Relaxed surfaces of Ti4Se8ZnI (R3m)

Miller indices refer to the conventional cell with roughly a = 7.1 Å, c = 30.4 Å. A slab's termination, or an adsorbate's site, needn't be the most stable one. Unless it was free, the lattice is the bulk crystal's, which may come from another functional.

A (0001) slab (2 I, 16 Se, 8 Ti and 2 Zn atoms, net moment 0.6 μB), relaxed in r2SCAN+rVV10 with the first 10 atoms held:
28
Lattice="7.1196 0 0 -3.5598 6.1661 0 0 0 31.7486" pbc="T T F"
Zn 0 0.003 11.826
I 0 0.004 14.26
Se 1.791 1.035 17.489
Se 5.329 1.035 17.489
Se 0 4.113 17.492
Se 3.56 4.1 17.489
Ti 0 2.035 18.979
Ti 3.56 2.059 18.984
Ti -1.797 5.15 18.98
Ti 1.797 5.15 18.98
Se 0 0.003 7.38
Se -1.773 3.089 7.362
Se 1.773 3.089 7.362
Se 0 6.161 7.362
Ti 0 4.114 8.846
Ti 1.798 1.041 8.866
Ti 5.322 1.041 8.866
Ti 3.56 4.092 8.866
Se 0 2.08 10.434
Se 3.56 2.058 10.41
Se -1.761 5.13 10.434
Se 1.761 5.13 10.434
Se 0 0.002 20.524
Se 3.56 0.013 20.552
Se 1.788 3.08 20.554
Se 5.332 3.08 20.554
Zn 0 4.115 22.008
I 0 4.144 24.423
